Relaxed surfaces of C (Immm)

Miller indices refer to the conventional cell with roughly a = 9.0 Å, b = 9.1 Å, c = 15.1 Å. A slab's termination, or an adsorbate's site, needn't be the most stable one. Unless it was free, the lattice is the bulk crystal's, which may come from another functional.

A (110) slab (C120), relaxed in r2SCAN+rVV10:
120
Lattice="9.8618 0 0 -1.5506 9.7391 0 0 0 26.3072" pbc="T T F"
C 2.779 2.139 6.489
C 1.676 3.081 6.489
C 2.252 0.837 6.812
C 0.472 2.355 6.812
C 0.827 0.969 7.019
C 4.024 2.528 6.975
C 1.864 4.372 6.975
C 4.214 3.867 7.486
C 3.156 4.77 7.486
C 9.355 2.947 7.606
C 1.44 9.702 7.606
C 4.79 1.623 7.803
C 0.85 4.985 7.803
C 0.196 0.23 8.017
C 4.282 0.363 8.11
C -0.315 4.286 8.11
C 8.698 2.173 8.634
C 5.095 3.784 8.629
C 2.936 5.627 8.629
C 0.778 8.931 8.634
C 9.038 0.836 8.839
C 5.442 2.406 8.826
C 1.52 5.752 8.826
C -0.596 9.057 8.839
C 9.012 4.333 9.453
C 2.862 9.581 9.453
C 4.877 4.599 9.742
C 3.775 5.54 9.742
C 8.49 3.024 9.766
C 1.652 8.86 9.766
C 5.55 1.909 10.123
C 1.012 5.781 10.123
C 9.152 0.305 10.175
C -1.138 9.087 10.175
C 5.029 0.604 10.437
C -0.195 5.062 10.437
C 8.622 2.5 11.05
C 1.114 8.908 11.05
C 5.035 4.097 11.07
C 3.255 5.616 11.07
C 8.919 1.116 11.262
C 5.341 2.769 11.259
C 1.895 5.71 11.259
C -0.3 8.984 11.262
C 4.478 0.657 11.767
C -0.055 4.526 11.767
C 4.164 4.88 12.029
C 9.289 3.266 12.071
C 1.765 9.687 12.071
C 4.661 1.975 12.291
C 1.218 4.913 12.291
C 9.622 0.944 12.593
C -0.581 9.651 12.593
C 2.323 0.504 12.923
C 0.133 2.374 12.923
C 6.931 6.991 12.922
C 5.815 7.945 12.922
C 3.691 2.527 13.101
C 1.915 4.042 13.101
C 3.425 4.013 13.147
C 4.886 5.726 13.161
C 6.396 5.697 13.206
C 4.62 7.212 13.206
C 2.497 1.795 13.385
C 1.38 2.748 13.385
C 8.178 7.366 13.385
C 5.988 9.235 13.385
C 8.892 0.088 13.714
C -1.311 8.795 13.714
C 7.094 4.826 14.016
C 3.65 7.764 14.016
C 6.546 0.052 14.236
C -0.977 6.473 14.236
C 4.147 4.859 14.279
C 8.366 5.213 14.54
C 3.833 9.082 14.54
C 8.611 0.755 15.045
C 6.416 4.03 15.048
C 2.971 6.97 15.048
C -0.608 8.623 15.045
C 5.057 4.123 15.237
C 3.277 5.642 15.237
C 7.198 0.831 15.258
C -0.311 7.239 15.258
C 8.506 4.677 15.871
C 3.282 9.135 15.871
C 9.449 0.653 16.132
C -0.841 9.434 16.132
C 7.299 3.958 16.184
C 2.761 7.83 16.184
C 6.66 0.879 16.542
C -0.179 6.715 16.542
C 4.536 4.2 16.565
C 3.434 5.14 16.565
C 5.449 0.158 16.855
C -0.701 5.406 16.855
C 8.907 0.682 17.468
C 6.791 3.987 17.481
C 2.869 7.334 17.481
C -0.727 8.903 17.468
C 7.533 0.808 17.673
C 5.375 4.113 17.678
C 3.216 5.955 17.678
C -0.386 7.566 17.673
C 8.626 5.453 18.197
C 4.029 9.376 18.197
C 8.115 9.509 18.291
C 7.461 4.754 18.504
C 3.522 8.116 18.504
C 6.872 0.037 18.701
C -1.044 6.792 18.701
C 5.155 4.97 18.822
C 4.097 5.872 18.822
C 6.448 5.367 19.333
C 4.287 7.211 19.333
C 7.484 8.77 19.288
C 7.839 7.384 19.495
C 6.059 8.902 19.495
C 6.635 6.659 19.818
C 5.532 7.6 19.818

A (103) slab (C180), relaxed in r2SCAN+rVV10:
180
Lattice="9.1036 0 0 -4.5518 15.4478 0 0 0 28.4222" pbc="T T F"
C 0 6.379 6.529
C -1.169 7.231 6.536
C 1.169 7.231 6.536
C -0.723 8.594 6.563
C 0.723 8.594 6.563
C 0 5.197 7.255
C 2.297 6.865 7.271
C 6.807 6.865 7.271
C -1.424 9.525 7.33
C 1.424 9.525 7.33
C -1.167 4.806 8.008
C 1.167 4.806 8.008
C 2.299 5.629 8.018
C 6.804 5.629 8.018
C 3.046 7.834 8.013
C 6.058 7.834 8.013
C -2.602 9.136 8.063
C 2.602 9.136 8.063
C -0.698 10.493 8.115
C 0.698 10.493 8.115
C -0.735 4.183 9.221
C 0.735 4.183 9.221
C 3.047 5.822 9.21
C 6.057 5.822 9.21
C 3.758 7.158 9.168
C 5.346 7.158 9.168
C -2.603 9.89 9.331
C 2.603 9.89 9.331
C -1.425 10.72 9.339
C 1.425 10.72 9.339
C 1.447 4.393 10.383
C 7.657 4.393 10.383
C 2.592 5.243 10.38
C 6.512 5.243 10.38
C 3.758 7.971 10.539
C 5.346 7.971 10.539
C 3.046 9.308 10.498
C 6.057 9.308 10.498
C -0.722 10.943 10.523
C 0.722 10.943 10.523
C 4.552 14.208 10.84
C -3.384 15.053 10.899
C 3.384 15.053 10.899
C 0.735 0.964 11.012
C 8.368 0.964 11.012
C 4.552 12.978 11.482
C 2.595 5.988 11.646
C 6.508 5.988 11.646
C -2.25 14.628 11.598
C 2.25 14.628 11.598
C -0.798 4.381 11.745
C 0.798 4.381 11.745
C 3.049 7.294 11.694
C 6.055 7.294 11.694
C -2.291 9.491 11.7
C 2.291 9.491 11.7
C -1.164 10.309 11.73
C 1.164 10.309 11.73
C 1.448 1.836 11.807
C 7.655 1.836 11.807
C -3.389 12.537 12.208
C 3.389 12.537 12.208
C -2.254 13.345 12.263
C 2.254 13.345 12.263
C 3.051 0.088 12.393
C 6.052 0.088 12.393
C -1.453 5.573 12.397
C 1.453 5.573 12.397
C -2.294 8.247 12.428
C 2.294 8.247 12.428
C 2.595 1.387 12.524
C 6.508 1.387 12.524
C -0.799 2.996 12.518
C 0.799 2.996 12.518
C 0 9.914 12.485
C -0.735 6.497 13.126
C 0.735 6.497 13.126
C -1.163 7.862 13.152
C 1.163 7.862 13.152
C 0 8.71 13.175
C 3.817 11.827 13.375
C 5.286 11.827 13.375
C -1.5 13.454 13.462
C 1.5 13.454 13.462
C -0.793 14.791 13.503
C 0.793 14.791 13.503
C 2.597 2.062 13.83
C 6.506 2.062 13.83
C 1.454 2.917 13.876
C 7.65 2.917 13.876
C -3.098 11.946 14.546
C 3.098 11.946 14.546
C -1.955 12.801 14.593
C 1.955 12.801 14.593
C 3.759 0.072 14.919
C 5.344 0.072 14.919
C 3.052 1.409 14.96
C 6.052 1.409 14.96
C -0.734 3.036 15.047
C 0.734 3.036 15.047
C 4.552 6.153 15.247
C 3.389 7.002 15.27
C 5.715 7.002 15.27
C 3.817 8.366 15.296
C 5.286 8.366 15.296
C 4.552 4.949 15.937
C 3.753 11.868 15.904
C 5.351 11.868 15.904
C -1.957 13.477 15.898
C 1.957 13.477 15.898
C 2.258 6.617 15.995
C 6.846 6.617 15.995
C 3.099 9.29 16.025
C 6.005 9.29 16.025
C -1.5 14.775 16.03
C 1.5 14.775 16.03
C 2.298 1.518 16.159
C 6.806 1.518 16.159
C 1.163 2.327 16.215
C 7.94 2.327 16.215
C -3.103 13.027 16.615
C 3.103 13.027 16.615
C 3.388 4.554 16.692
C 5.716 4.554 16.692
C 2.261 5.372 16.723
C 6.843 5.372 16.723
C -1.503 7.57 16.728
C 1.503 7.57 16.728
C 3.754 10.482 16.677
C 5.349 10.482 16.677
C 2.302 0.235 16.824
C 6.801 0.235 16.824
C -1.957 8.875 16.776
C 1.957 8.875 16.776
C 0 1.885 16.94
C -3.817 13.899 17.41
C 3.817 13.899 17.41
C -3.384 15.258 17.523
C 3.384 15.258 17.523
C 0 0.655 17.582
C 3.83 3.92 17.899
C 5.274 3.92 17.899
C -1.506 5.555 17.924
C 1.506 5.555 17.924
C -0.794 6.892 17.883
C 0.794 6.892 17.883
C -1.96 9.62 18.042
C 1.96 9.62 18.042
C 3.105 10.47 18.04
C 5.999 10.47 18.04
C 3.126 4.143 19.083
C 5.977 4.143 19.083
C 1.948 4.973 19.091
C 7.155 4.973 19.091
C -1.505 9.041 19.212
C 1.505 9.041 19.212
C 3.817 10.68 19.201
C 5.287 10.68 19.201
C -0.794 7.705 19.254
C 0.794 7.705 19.254
C 3.854 4.37 20.307
C 5.249 4.37 20.307
C 1.95 5.727 20.359
C 7.154 5.727 20.359
C -1.506 7.029 20.409
C 1.506 7.029 20.409
C -2.253 9.235 20.404
C 2.253 9.235 20.404
C 3.384 10.057 20.414
C 5.719 10.057 20.414
C 3.128 5.338 21.092
C 5.976 5.338 21.092
C -2.255 7.998 21.151
C 2.255 7.998 21.151
C 4.552 9.666 21.168
C 3.829 6.269 21.859
C 5.275 6.269 21.859
C 3.383 7.632 21.886
C 5.721 7.632 21.886
C 4.552 8.484 21.893

A (013) slab (C180), relaxed in r2SCAN+rVV10:
180
Lattice="9.0028 0 0 4.5014 15.5802 0 0 0 28.4781" pbc="T T F"
C 3.779 3.586 6.529
C 5.223 3.586 6.529
C 3.082 4.778 6.731
C 5.921 4.778 6.731
C 3.807 6.01 6.923
C 5.196 6.01 6.923
C 3.336 2.39 7.189
C 5.667 2.39 7.189
C 4.501 1.644 7.603
C 1.914 4.81 7.574
C 7.088 4.81 7.574
C 3.081 6.816 7.878
C 5.921 6.816 7.878
C 2.216 2.446 8.021
C 6.786 2.446 8.021
C 1.482 3.656 8.188
C 7.521 3.656 8.188
C 1.92 6.092 8.295
C 7.083 6.092 8.295
C 4.501 0.962 8.817
C 3.779 7.596 8.802
C 5.224 7.596 8.802
C 2.215 1.736 9.284
C 6.788 1.736 9.284
C 8.215 3.656 9.529
C 9.791 3.656 9.529
C 7.506 6.182 9.606
C 10.5 6.182 9.606
C 3.335 0.999 9.67
C 5.667 0.999 9.67
C 3.332 7.701 10.147
C 5.671 7.701 10.147
C 1.48 2.512 10.228
C 7.523 2.512 10.228
C 8.21 5.048 10.309
C 9.796 5.048 10.309
C 2.233 6.967 10.544
C 6.77 6.967 10.544
C 3.777 11.483 10.902
C 5.226 11.483 10.902
C 3.781 1.068 11.033
C 5.221 1.068 11.033
C 5.927 12.682 11.043
C 12.079 12.682 11.043
C 4.501 7.999 11.056
C 5.196 13.917 11.197
C 12.81 13.917 11.197
C 1.918 2.594 11.53
C 7.085 2.594 11.53
C 1.497 5.043 11.644
C 7.506 5.043 11.644
C 3.331 10.308 11.56
C 5.672 10.308 11.56
C 2.233 6.253 11.827
C 6.77 6.253 11.827
C 4.501 9.387 11.81
C 3.087 1.864 11.941
C 5.916 1.864 11.941
C 7.088 12.734 11.881
C 10.918 12.734 11.881
C 5.915 14.742 12.131
C 12.09 14.742 12.131
C 1.925 3.878 12.245
C 7.078 3.878 12.245
C 6.772 10.38 12.394
C 11.234 10.38 12.394
C 4.501 7.239 12.452
C 7.509 11.593 12.533
C 10.496 11.593 12.533
C 7.08 14.035 12.565
C 10.925 14.035 12.565
C 3.329 6.304 12.668
C 5.673 6.304 12.668
C 3.808 2.665 12.895
C 5.195 2.665 12.895
C 5.222 15.556 13.027
C 12.783 15.556 13.027
C 3.089 3.9 13.074
C 5.914 3.9 13.074
C 4.501 8.638 13.213
C 3.78 5.095 13.264
C 5.222 5.095 13.264
C 6.77 9.703 13.698
C 11.235 9.703 13.698
C 8.209 11.635 13.871
C 9.796 11.635 13.871
C 7.506 14.171 13.87
C 10.499 14.171 13.87
C 3.329 8.97 14.115
C 5.673 8.97 14.115
C 1.172 0.142 14.364
C 7.831 0.142 14.364
C 7.506 10.521 14.608
C 10.499 10.521 14.608
C 8.209 13.057 14.607
C 9.796 13.057 14.607
C 6.77 14.989 14.78
C 11.235 14.989 14.78
C 8.282 4.017 15.214
C 9.724 4.017 15.214
C 9.003 0.473 15.265
C 7.59 5.212 15.404
C 10.416 5.212 15.404
C 3.781 9.136 15.451
C 5.222 9.136 15.451
C 8.309 6.447 15.583
C 9.697 6.447 15.583
C 1.172 2.808 15.811
C 7.831 2.808 15.811
C 7.08 10.657 15.913
C 10.925 10.657 15.913
C 7.509 13.099 15.945
C 10.496 13.099 15.945
C 9.003 1.873 16.027
C 6.772 14.312 16.085
C 11.234 14.312 16.085
C 2.576 5.234 16.234
C 6.426 5.234 16.234
C 3.088 9.95 16.348
C 5.915 9.95 16.348
C 7.588 7.248 16.537
C 10.418 7.248 16.537
C 7.088 11.958 16.597
C 10.918 11.958 16.597
C 2.269 2.858 16.651
C 6.734 2.858 16.651
C 4.501 15.305 16.668
C 3.005 4.069 16.834
C 5.998 4.069 16.834
C 2.583 6.517 16.948
C 6.419 6.517 16.948
C 5.672 14.384 16.918
C 12.334 14.384 16.918
C 3.807 10.775 17.282
C 5.196 10.775 17.282
C 9.003 1.112 17.422
C 8.283 8.044 17.445
C 9.723 8.044 17.445
C 5.927 12.01 17.435
C 12.079 12.01 17.435
C 5.226 13.209 17.576
C 12.78 13.209 17.576
C 2.268 2.144 17.935
C 6.735 2.144 17.935
C 3.708 4.064 18.169
C 5.294 4.064 18.169
C 3.021 6.6 18.25
C 5.981 6.6 18.25
C 1.169 1.411 18.332
C 7.834 1.411 18.332
C 7.837 8.113 18.808
C 10.169 8.113 18.808
C 3.005 2.93 18.873
C 5.998 2.93 18.873
C 3.714 5.455 18.949
C 5.289 5.455 18.949
C 2.286 7.375 19.194
C 6.716 7.375 19.194
C 0.723 1.515 19.677
C 8.28 1.515 19.677
C 9.003 8.149 19.662
C 2.582 3.02 20.183
C 6.421 3.02 20.183
C 3.02 5.455 20.29
C 5.983 5.455 20.29
C 2.285 6.666 20.457
C 6.718 6.666 20.457
C 1.42 2.296 20.6
C 7.583 2.296 20.6
C 2.587 4.302 20.905
C 6.416 4.302 20.905
C 9.003 7.468 20.875
C 7.837 6.722 21.289
C 10.168 6.722 21.289
C 8.309 3.101 21.555
C 9.697 3.101 21.555
C 1.42 4.334 21.747
C 7.583 4.334 21.747
C 8.281 5.525 21.949
C 9.725 5.525 21.949

A (001) slab (C120), relaxed in r2SCAN+rVV10:
120
Lattice="9.0028 0 0 0 9.1036 0 0 0 27.367" pbc="T T F"
C 3.807 0 6.495
C 5.195 0 6.495
C 3.08 1.167 6.932
C 5.923 1.167 6.932
C 3.08 7.936 6.932
C 5.923 7.936 6.932
C 3.778 2.301 7.357
C 5.225 2.301 7.357
C 3.778 6.803 7.357
C 5.225 6.803 7.357
C 1.918 0.735 7.65
C 7.085 0.735 7.65
C 1.918 8.368 7.65
C 7.085 8.368 7.65
C 3.331 3.05 8.477
C 5.672 3.05 8.477
C 3.331 6.054 8.477
C 5.672 6.054 8.477
C 1.497 1.451 8.752
C 7.506 1.451 8.752
C 1.497 7.652 8.752
C 7.506 7.652 8.752
C 4.501 3.758 9.124
C 4.501 5.345 9.124
C 2.233 2.596 9.185
C 6.77 2.596 9.185
C 2.233 6.508 9.185
C 6.77 6.508 9.185
C 0.794 0.8 9.919
C 8.209 0.8 9.919
C 0.794 8.303 9.919
C 8.209 8.303 9.919
C 2.231 2.597 10.655
C 6.772 2.597 10.655
C 4.501 3.759 10.715
C 4.501 5.345 10.715
C 2.231 6.506 10.655
C 6.772 6.506 10.655
C 1.495 1.453 11.087
C 7.508 1.453 11.087
C 1.495 7.651 11.087
C 7.508 7.651 11.087
C 3.33 3.051 11.362
C 5.673 3.051 11.362
C 3.33 6.052 11.362
C 5.673 6.052 11.362
C 1.92 0.735 12.185
C 7.083 0.735 12.185
C 1.92 8.369 12.185
C 7.083 8.369 12.185
C 3.779 2.297 12.477
C 5.223 2.297 12.477
C 3.779 6.807 12.477
C 5.223 6.807 12.477
C 3.084 1.163 12.899
C 5.919 1.163 12.899
C 3.084 7.94 12.899
C 5.919 7.94 12.899
C 3.807 0 13.343
C 5.196 0 13.343
C 0.694 4.552 14.024
C 8.308 4.552 14.024
C 1.417 3.388 14.468
C 7.586 3.388 14.468
C 1.417 5.715 14.468
C 7.586 5.715 14.468
C 0.722 2.255 14.89
C 8.281 2.255 14.89
C 0.722 6.849 14.89
C 8.281 6.849 14.89
C 2.581 3.817 15.182
C 6.422 3.817 15.182
C 2.581 5.286 15.182
C 6.422 5.286 15.182
C 1.172 1.501 16.005
C 7.831 1.501 16.005
C 1.172 7.603 16.005
C 7.831 7.603 16.005
C 3.007 3.099 16.28
C 5.996 3.099 16.28
C 3.007 6.005 16.28
C 5.996 6.005 16.28
C 0 0.793 16.652
C 2.27 1.954 16.713
C 6.733 1.954 16.713
C 2.27 7.149 16.713
C 6.733 7.149 16.713
C 0 8.311 16.652
C 3.708 3.751 17.448
C 5.295 3.751 17.448
C 3.708 5.352 17.448
C 5.295 5.352 17.448
C 0 0.793 18.243
C 2.268 1.956 18.182
C 6.734 1.956 18.182
C 2.268 7.147 18.182
C 6.734 7.147 18.182
C 0 8.31 18.243
C 3.005 3.1 18.615
C 5.998 3.1 18.615
C 3.005 6.003 18.615
C 5.998 6.003 18.615
C 1.171 1.502 18.89
C 7.832 1.502 18.89
C 1.171 7.602 18.89
C 7.832 7.602 18.89
C 2.583 3.816 19.717
C 6.42 3.816 19.717
C 2.583 5.287 19.717
C 6.42 5.287 19.717
C 0.723 2.251 20.01
C 8.279 2.251 20.01
C 0.723 6.853 20.01
C 8.279 6.853 20.01
C 1.421 3.385 20.435
C 7.582 3.385 20.435
C 1.421 5.719 20.435
C 7.582 5.719 20.435
C 0.694 4.552 20.872
C 8.309 4.552 20.872
